Relaxed structures: I4/m Nb5Se4(110) on R-3c Al2O3(01-12)

4 cells of Nb5Se4(110) on 4 of Al2O3(01-12), with [001] along [20-2-1]; the film is strained by +4.2% and −3.4% in the plane and −0.2% along its normal. The learned potential PET-MAD placed the film on the substrate, for up to three pairs of terminations. DFT then relaxed up to 6 Å on each side of the interface, with the rest of the substrate held and the rest of the film rigid, and the same atoms of each slab alone.

The interface (80 Al, 40 Nb, 120 O and 32 Se atoms), relaxed in r2SCAN+rVV10:
272
Lattice="4.7491 5.1145 0 -9.4981 10.229 0 0 0 43.2" pbc="T T F"
O -0.766 3.575 6.731
O -1.608 6.132 6.729
O 3.141 6.132 6.729
O -5.515 8.689 6.731
O -0.766 8.689 6.731
O -6.357 11.246 6.729
O -1.608 11.246 6.729
O -5.515 13.804 6.731
Al -2.239 2.68 7.138
Al -0.135 5.237 7.138
Al 4.614 5.237 7.138
Al -6.988 7.795 7.138
Al -2.239 7.795 7.138
Al -4.884 10.352 7.138
Al -0.135 10.352 7.138
Al -6.988 12.909 7.138
O 0.93 1.597 7.644
O -3.304 4.154 7.644
O 1.445 4.154 7.644
O -3.819 6.712 7.644
O 0.93 6.712 7.644
O -8.053 9.268 7.644
O -3.304 9.268 7.644
O -3.819 11.826 7.644
Al 0.019 3.032 8.42
Al -2.392 5.589 8.419
Al 2.357 5.589 8.419
Al -4.731 8.146 8.42
Al 0.019 8.146 8.42
Al -7.141 10.703 8.419
Al -2.392 10.703 8.419
Al -4.731 13.261 8.42
O -1.639 2.291 8.868
O -0.735 4.849 8.869
O 4.014 4.849 8.869
O -6.388 7.406 8.868
O -1.639 7.406 8.868
O -5.484 9.964 8.869
O -0.735 9.964 8.869
O -6.388 12.521 8.868
O 0.736 3.118 10.146
O -3.111 5.676 10.145
O 1.638 5.676 10.145
O -4.013 8.232 10.146
O 0.736 8.232 10.146
O -7.86 10.791 10.145
O -3.111 10.791 10.145
O -4.013 13.347 10.146
Al -0.001 4.905 10.532
Al -2.373 7.463 10.531
Al 2.376 7.463 10.531
Al -4.75 10.02 10.532
Al -0.001 10.02 10.532
Al -7.122 12.577 10.531
Al -2.373 12.577 10.531
Al -4.75 15.134 10.532
O -0.92 1.233 11.239
O -1.454 3.791 11.239
O 3.295 3.791 11.239
O -5.669 6.348 11.239
O -0.92 6.348 11.239
O -6.203 8.905 11.239
O -1.454 8.905 11.239
O -5.669 11.462 11.239
Al 0 2.676 11.947
Al -2.374 5.233 11.947
Al 2.375 5.233 11.947
Al -4.749 7.79 11.947
Al 0 7.79 11.947
Al -7.124 10.348 11.947
Al -2.374 10.348 11.947
Al -4.749 12.905 11.947
O 1.647 1.909 12.302
O -4.022 4.466 12.302
O 0.727 4.466 12.302
O -3.102 7.023 12.302
O 1.647 7.023 12.302
O -8.771 9.58 12.302
O -4.022 9.58 12.302
O -3.102 12.138 12.302
O -0.727 2.763 13.648
O -1.647 5.32 13.648
O 3.102 5.32 13.648
O -5.476 7.878 13.648
O -0.727 7.878 13.648
O -6.396 10.435 13.648
O -1.647 10.435 13.648
O -5.476 12.992 13.648
Al 0 4.553 14.003
Al -2.374 7.11 14.003
Al 2.375 7.11 14.003
Al -4.749 9.668 14.003
Al 0 9.668 14.003
Al -7.124 12.225 14.003
Al -2.374 12.225 14.003
Al -4.749 14.782 14.003
O 1.454 3.438 14.711
O -3.829 5.995 14.711
O 0.92 5.995 14.711
O -3.295 8.553 14.711
O 1.454 8.553 14.711
O -8.578 11.11 14.711
O -3.829 11.11 14.711
O -3.295 13.667 14.711
Al 0 2.323 15.419
Al -2.375 4.881 15.419
Al 2.375 4.881 15.419
Al -4.749 7.438 15.419
Al 0 7.438 15.419
Al -7.124 9.995 15.419
Al -2.374 9.995 15.419
Al -4.749 12.552 15.419
O -0.727 4.114 15.774
O -1.647 6.671 15.774
O 3.102 6.671 15.774
O -5.476 9.228 15.774
O -0.727 9.228 15.774
O -6.396 11.785 15.774
O -1.647 11.785 15.774
O -5.476 14.343 15.774
O 0.727 2.411 17.119
O -3.102 4.968 17.119
O 1.647 4.968 17.119
O -4.022 7.525 17.119
O 0.727 7.525 17.119
O -7.851 10.082 17.119
O -3.102 10.082 17.119
O -4.022 12.64 17.119
Al 0 4.201 17.475
Al -2.374 6.758 17.475
Al 2.375 6.758 17.475
Al -4.749 9.315 17.475
Al 0 9.315 17.475
Al -7.124 11.873 17.475
Al -2.374 11.873 17.475
Al -4.749 14.43 17.475
O -1.455 3.077 18.175
O -0.922 5.637 18.168
O 3.829 5.641 18.178
O -6.201 8.2 18.18
O -1.459 8.207 18.173
O -5.67 10.757 18.173
O -0.919 10.763 18.182
O -6.204 13.313 18.173
Al -0.006 1.964 18.892
Al -2.376 4.518 18.882
Al 2.372 4.522 18.88
Al -4.747 7.091 18.896
Al -0.002 7.08 18.868
Al -7.123 9.642 18.889
Al -2.37 9.655 18.895
Al -4.747 12.198 18.884
O 0.728 3.747 19.259
O -3.102 6.315 19.262
O 1.635 6.309 19.256
O -4.012 8.888 19.269
O 0.728 8.871 19.251
O -7.859 11.429 19.275
O -3.102 11.445 19.279
O -4.017 13.99 19.274
O -0.729 7.136 20.523
O -0.751 2.025 20.592
O -1.639 4.538 20.555
O 3.081 4.587 20.559
O -5.468 7.183 20.591
O -6.384 9.698 20.564
O -1.645 9.755 20.582
O -5.472 12.251 20.551
Al 0.004 3.824 20.962
Al -2.367 6.4 20.97
Al 2.322 6.375 20.973
Al 0.004 8.948 20.96
Al -4.71 8.985 20.988
Al -7.138 11.527 20.991
Al -2.372 11.546 21.003
Al -4.758 14.069 20.987
O 1.39 2.714 21.733
O 0.881 5.248 21.731
O -3.815 5.272 21.68
O 1.445 7.823 21.726
O -3.286 7.867 21.709
O -8.588 10.391 21.753
O -3.802 10.423 21.792
O -3.278 12.972 21.785
Al -0.141 1.591 22.325
Al -2.308 4.202 22.304
Al 2.438 4.153 22.331
Al -4.77 6.767 22.313
Al -0.113 6.754 22.303
Al -7.008 9.345 22.3
Al -2.249 9.333 22.343
Al -4.87 11.892 22.331
O -1.614 5.867 22.629
O -0.736 8.442 22.605
O -5.509 13.563 22.632
O 3.014 5.881 22.686
O -6.38 11.014 22.676
O -1.595 11.091 22.749
O -0.834 3.26 22.841
O -5.46 8.51 22.768
Se -3.829 6.494 24.604
Se 1.911 3.145 24.823
Se -0.224 0.314 24.965
Nb -4.373 9.012 25.045
Se -1.775 9.185 25.012
Nb -0.7 2.926 25.147
Nb 1.968 5.857 25.076
Nb -1.675 11.879 25.108
Se 1.481 8.396 25.246
Se -4.352 11.858 25.451
Se -0.683 5.622 25.597
Se -6.808 9.385 25.678
Nb -4.674 5.066 26.684
Nb -2.438 7.283 26.678
Nb -5.84 13.755 26.812
Nb -8.178 11.331 26.89
Nb 0.91 3.964 27.234
Nb -2.745 10.323 27.196
Nb 3.328 6.424 27.286
Nb -5.109 7.782 27.299
Nb -1.9 4.138 27.566
Nb 0.623 6.86 27.561
Nb -5.428 10.714 27.664
Nb -3.137 13.092 27.657
Se -1.05 8.676 28.631
Se -3.395 6.073 28.801
Se -4.539 15.019 28.827
Se -6.928 12.537 28.87
Nb -0.002 2.353 29.466
Nb 2.373 4.911 29.466
Nb -3.564 8.747 29.466
Nb -1.189 11.304 29.466
Se -0.26 5.067 29.6
Se 2.114 7.624 29.6
Se -6.197 8.903 29.6
Se -3.822 11.46 29.6
Se 0.776 1.573 31.83
Se 3.151 4.13 31.83
Se -2.785 7.966 31.83
Se -0.411 10.523 31.83
Nb 0.52 4.289 31.968
Nb 2.895 6.846 31.968
Nb -5.416 8.125 31.968
Nb -3.042 10.682 31.968
Se -2.033 4.352 32.595
Se 0.341 6.909 32.595
Se -5.595 10.745 32.595
Se -3.22 13.302 32.595
Nb -3.513 6.221 33.762
Nb -1.139 8.779 33.762
Nb -7.075 12.614 33.762
Nb -4.701 15.172 33.762
Nb -0.368 2.708 34.159
Nb 2.007 5.266 34.159
Nb -3.93 9.102 34.159
Nb -1.555 11.659 34.159
Nb -0.743 5.575 34.625
Nb 1.631 8.132 34.625
Nb -6.679 9.41 34.625
Nb -4.305 11.968 34.625
Se -2.169 7.387 35.844
Se 0.206 9.944 35.844
Se -8.105 11.223 35.844
Se -5.731 13.78 35.844
Nb 1.193 3.625 36.131
Nb 3.567 6.182 36.131
Nb -4.744 7.461 36.131
Nb -2.369 10.018 36.131
Se -1.402 3.722 36.572
Se 0.972 6.279 36.572
Se -4.964 10.115 36.572
Se -2.59 12.672 36.572

The strained slab of I4/m Nb5Se4(110) alone (40 Nb and 32 Se atoms), relaxed in r2SCAN+rVV10:
72
Lattice="4.7491 5.1145 0 -9.4981 10.229 0 0 0 25.6" pbc="T T F"
Se -3.937 6.693 6.651
Se -1.726 9.39 7
Se 1.806 3.036 7.144
Se 4.298 5.425 7.194
Nb -6.407 6.936 7.491
Nb -4.279 9.181 7.471
Nb -0.826 2.916 7.627
Nb 1.728 5.759 7.594
Se 1.353 8.359 7.709
Se -4.337 11.96 7.819
Se -0.887 5.627 7.86
Se -6.785 9.504 7.988
Nb -4.722 5.24 8.874
Nb -2.56 7.425 8.868
Nb -8.233 11.378 9.112
Nb -5.904 13.756 9.109
Nb -2.734 10.357 9.469
Nb 0.853 3.951 9.585
Nb 3.281 6.402 9.627
Nb -5.136 7.873 9.644
Nb -1.95 4.132 9.877
Nb 0.562 6.803 9.875
Nb -5.435 10.774 9.982
Nb -3.166 13.142 9.98
Se -1.079 8.725 10.846
Se -3.423 6.133 11.034
Se -4.57 15.034 11.118
Se -6.974 12.527 11.17
Nb -0.02 2.362 11.788
Nb 2.355 4.919 11.788
Nb -3.581 8.755 11.788
Nb -1.207 11.312 11.788
Se -0.278 5.076 11.921
Se 2.096 7.633 11.921
Se -6.214 8.912 11.921
Se -3.84 11.469 11.921
Se 0.759 1.581 14.152
Se 3.133 4.138 14.152
Se -2.803 7.974 14.152
Se -0.429 10.532 14.152
Nb 0.503 4.297 14.29
Nb 2.877 6.854 14.29
Nb -5.434 8.133 14.29
Nb -3.059 10.69 14.29
Se -2.051 4.36 14.916
Se 0.324 6.918 14.916
Se -5.613 10.753 14.916
Se -3.238 13.311 14.916
Nb -3.531 6.23 16.083
Nb -1.157 8.787 16.083
Nb -7.093 12.623 16.083
Nb -4.718 15.18 16.083
Nb -0.386 2.717 16.48
Nb 1.989 5.274 16.48
Nb -3.947 9.11 16.48
Nb -1.573 11.667 16.48
Nb -0.761 5.583 16.947
Nb 1.614 8.14 16.947
Nb -6.697 9.419 16.947
Nb -4.322 11.976 16.947
Se -2.187 7.395 18.165
Se 0.188 9.953 18.165
Se -8.123 11.231 18.165
Se -5.748 13.788 18.165
Nb 1.175 3.633 18.452
Nb 3.549 6.191 18.452
Nb -4.761 7.469 18.452
Nb -2.387 10.026 18.452
Se -1.42 3.73 18.893
Se 0.954 6.288 18.893
Se -4.982 10.123 18.893
Se -2.607 12.681 18.893
